Relaxed structures: Cmcm LaRh(010) on Cmcm YGe3(010)

1 cell of LaRh(010) on 1 of YGe3(010), with [100] along [001]; the film is strained by −2.0% and −2.4% in the plane and +3.5% along its normal. The learned potential PET-MAD placed the film on the substrate, for up to three pairs of terminations. DFT then relaxed up to 6 Å on each side of the interface, with the rest of the substrate held and the rest of the film rigid, and the same atoms of each slab alone.

The interface (12 Ge, 4 La, 4 Rh and 4 Y atoms), relaxed in r2SCAN+rVV10:
24
Lattice="3.8862 0 0 0 3.9983 0 0 0 43.2" pbc="T T F"
Ge 2.942 0.005 6.643
Ge 0.972 1.987 6.622
Y 2.914 1.996 9.089
Ge 0.971 3.995 9.964
Ge 2.915 0 11.574
Y 0.972 1.999 12.538
Ge 0.972 0 14.78
Ge 2.915 1.999 14.826
Ge 0.972 0 17.249
Ge 2.915 1.999 17.294
Y 2.915 0 19.537
Ge 0.972 1.999 20.5
Ge 2.913 1.999 22.036
Y 1.045 0 23.131
Ge 3.292 2 24.5
Ge 2.465 0.001 25.727
La 0.696 2 27.419
Rh 2.696 0.001 28.189
Rh 2.606 2.001 30.149
La 0.67 0.001 30.79
La 2.598 1.992 33.432
Rh 0.658 3.99 33.978
Rh 0.649 1.99 36.051
La 2.598 3.993 36.642

The strained slab of Cmcm LaRh(010) alone (4 La and 4 Rh atoms), relaxed in r2SCAN+rVV10:
8
Lattice="3.8862 0 0 0 3.9983 0 0 0 22.4" pbc="T T F"
La 0.637 1.984 6.578
Rh 2.579 3.982 7.202
Rh 2.581 1.983 9.229
La 0.638 3.982 9.818
La 2.58 1.983 12.493
Rh 0.641 3.981 13.04
Rh 0.632 1.981 15.112
La 2.58 3.984 15.702

The interface (12 Ge, 4 La, 4 Rh and 4 Y atoms), relaxed in r2SCAN+rVV10:
24
Lattice="3.8862 0 0 0 3.9983 0 0 0 43.2" pbc="T T F"
Ge 0.968 1.999 6.525
Ge 2.916 0 6.556
Ge 0.975 2.006 9.012
Ge 2.905 3.996 9.059
Y 2.915 1.999 11.321
Ge 0.972 0 12.284
Ge 2.915 0 13.881
Y 0.972 1.999 14.845
Ge 0.972 0 17.087
Ge 2.915 1.999 17.132
Ge 0.972 0 19.556
Ge 2.915 1.999 19.601
Y 2.915 0.001 21.829
Ge 0.972 2 22.768
Ge 2.915 2.001 24.416
Y 0.972 0.002 25.167
La 2.916 2.002 27.774
Rh 0.974 0.004 28.225
Rh 0.976 2.003 30.351
La 2.92 0.003 30.965
La 0.976 2.004 33.638
Rh 2.922 0.003 34.185
Rh 2.913 2.002 36.257
La 0.976 0.006 36.848

The interface (12 Ge, 4 La, 4 Rh and 4 Y atoms), relaxed in r2SCAN+rVV10:
24
Lattice="3.8862 0 0 0 3.9983 0 0 0 43.2" pbc="T T F"
Y 2.913 0.003 6.59
Ge 0.97 2 7.107
Ge 2.916 1.999 8.823
Y 0.972 3.997 9.808
Ge 0.972 1.999 12.025
Ge 2.915 0 12.07
Ge 2.915 0 14.539
Ge 0.972 1.999 14.493
Y 2.915 1.999 16.781
Ge 0.972 0 17.745
Ge 2.915 0 19.342
Y 0.972 1.999 20.305
Ge 0.96 0.005 22.442
Ge 2.918 1.734 22.843
Ge 1.002 3.835 24.796
Ge 2.941 2.176 25.474
La 0.992 0.158 27.666
Rh 2.936 2.135 28.102
Rh 2.944 0.114 30.279
La 1.001 2.121 30.88
La 2.946 0.112 33.563
Rh 1.006 2.109 34.109
Rh 0.997 0.11 36.182
La 2.946 2.112 36.773
